Relaxed surfaces of CuCl (F-43m)

Miller indices refer to the conventional cell with roughly a = 5.3 Å. A slab's termination, or an adsorbate's site, needn't be the most stable one. Unless it was free, the lattice is the bulk crystal's, which may come from another functional.

A (110) slab (8 Cl and 8 Cu atoms), relaxed in r2SCAN with the first 8 atoms held:
16
Lattice="3.7882 0 0 0 5.3573 0 0 0 27.3987" pbc="T T F"
Cu 0 0 10.858
Cl 1.894 1.339 10.858
Cu 1.894 2.679 12.752
Cl 0 4.018 12.752
Cu 0 0 14.646
Cl 1.894 1.339 14.646
Cu 1.894 2.679 16.54
Cl 0 4.018 16.54
Cl 1.894 1.245 6.863
Cu 0 0.521 7.882
Cu 1.894 2.358 8.789
Cl 0 3.907 9.017
Cl 1.894 1.228 18.381
Cu 0 5.036 18.61
Cu 1.894 3.199 19.517
Cl 0 3.924 20.536

A (110) slab (16 Cl and 16 Cu atoms), relaxed in r2SCAN with the first 12 atoms held:
32
Lattice="3.7882 0 0 0 10.7146 0 0 0 29.2927" pbc="T T F"
Cu 1.894 2.679 12.752
Cl 0 4.018 12.752
Cu 1.894 8.036 12.752
Cl 0 9.375 12.752
Cu 0 0 14.646
Cl 1.894 1.339 14.646
Cu 0 5.357 14.646
Cl 1.894 6.697 14.646
Cu 1.894 2.679 16.54
Cl 0 4.018 16.54
Cu 1.894 8.036 16.54
Cl 0 9.375 16.54
Cl 1.894 1.126 6.891
Cu 0 0.636 7.981
Cu 1.894 2.342 8.82
Cl 0 3.761 8.913
Cl 0 9.155 8.883
Cu 1.894 8.515 9.989
Cu 0 10.636 10.609
Cu 0 5.104 10.67
Cl 1.894 1.247 10.949
Cl 1.894 6.504 10.964
Cl 1.894 1.146 18.328
Cl 1.894 6.604 18.344
Cu 0 10.462 18.623
Cu 0 5.278 18.684
Cu 1.894 3.158 19.304
Cl 0 3.798 20.41
Cl 0 9.118 20.38
Cu 1.894 7.699 20.472
Cu 0 5.993 21.312
Cl 1.894 6.483 22.401

A (100) slab (12 Cl and 12 Cu atoms), relaxed in r2SCAN:
24
Lattice="5.3573 0 0 0 5.3573 0 0 0 30.2119" pbc="T T F"
Cl 1.494 1.494 8.328
Cl 3.863 3.863 8.328
Cu 0 0 8.471
Cu 2.679 0 9.642
Cu 0 2.679 9.642
Cl 4.008 1.349 11.089
Cl 1.349 4.008 11.089
Cu 0 0 12.398
Cu 2.679 2.679 12.452
Cl 1.332 1.332 13.767
Cl 4.025 4.025 13.767
Cu 2.679 0 15.106
Cu 0 2.679 15.106
Cl 4.011 1.347 16.445
Cl 1.347 4.011 16.445
Cu 0 0 17.76
Cu 2.679 2.679 17.814
Cl 1.329 1.329 19.123
Cl 4.028 4.028 19.123
Cu 2.679 0 20.57
Cu 0 2.679 20.57
Cu 2.679 2.679 21.741
Cl 4.173 1.184 21.884
Cl 1.184 4.173 21.884

A (210) slab (26 Cl and 26 Cu atoms), relaxed in r2SCAN with the first 22 atoms held:
52
Lattice="6.5613 0 0 -2.1871 9.7811 0 0 0 29.7131" pbc="T T F"
Cl 3.281 2.934 11.862
Cl -1.094 7.825 11.862
Cu 1.094 2.445 12.461
Cu 3.281 7.336 12.461
Cl 0 4.401 13.06
Cl 2.187 9.292 13.06
Cu 4.374 3.912 13.659
Cu 0 8.803 13.659
Cl 1.094 0.978 14.258
Cl 3.281 5.869 14.258
Cu 5.468 0.489 14.857
Cu 1.094 5.38 14.857
Cl 4.374 2.445 15.456
Cl 0 7.336 15.456
Cu 2.187 1.956 16.054
Cu 4.374 6.847 16.054
Cl 1.094 3.912 16.653
Cl 3.281 8.803 16.653
Cu 5.468 3.423 17.252
Cu 1.094 8.314 17.252
Cl 2.187 0.489 17.851
Cl 4.374 5.38 17.851
Cl 5.434 2.095 6.624
Cu 3.719 2.502 7.826
Cl 4.195 8.66 7.871
Cl 1.805 3.39 8.27
Cu -0.36 2.166 8.658
Cu 4.804 6.832 8.774
Cl 0.94 9.556 9.378
Cl -1.101 4.939 9.489
Cu 2.722 8.092 9.551
Cu 3.345 4.046 9.805
Cu -1.364 9.047 9.945
Cu 4.197 1.577 10.187
Cl -0.038 1.398 10.709
Cl 2.236 6.206 10.671
Cu 0.049 5.898 11.29
Cu 1.939 4.758 18.645
Cu -2.065 9.646 18.673
Cl 5.389 1.791 18.961
Cl 1.057 6.841 19.042
Cu 3.085 1.209 19.823
Cu -1.067 5.787 19.789
Cu 0.052 3.425 19.903
Cl 4.302 8.036 20.248
Cl 2.3 3.334 20.339
Cu -0.485 9.052 20.875
Cu 1.653 7.587 21.123
Cl 3.513 0.044 21.713
Cl -0.866 4.602 21.67
Cu 3.687 5.295 21.906
Cl 2.049 6.26 22.839

A (331) slab (13 Cl and 13 Cu atoms), relaxed in r2SCAN with the first 10 atoms held:
26
Lattice="3.7882 0 0 1.8941 8.2562 0 0 0 29.1959" pbc="T T F"
Cl 3.788 5.214 11.986
Cu 1.894 3.911 12.293
Cl 0 0 13.215
Cu 3.788 6.953 13.523
Cl 1.894 3.042 14.444
Cu 3.788 1.738 14.752
Cl 3.788 6.083 15.673
Cu 1.894 4.78 15.981
Cl 3.788 0.869 16.902
Cu 3.788 7.822 17.21
Cl 1.894 1.027 6.738
Cu 3.788 0.575 7.856
Cl 3.788 3.869 8.381
Cu 1.894 2.378 8.578
Cl 1.894 7.103 9.436
Cu 3.788 5.7 9.633
Cu 3.788 0.92 10.333
Cl 1.894 2.058 10.933
Cl 1.894 3.72 18.039
Cu 3.788 2.442 18.695
Cl 3.788 6.629 19.283
Cu 1.894 0.598 19.676
Cu 1.894 5.123 19.822
Cl 3.788 1.439 20.754
Cu 3.788 3.736 21.107
Cl 1.894 4.635 22.006
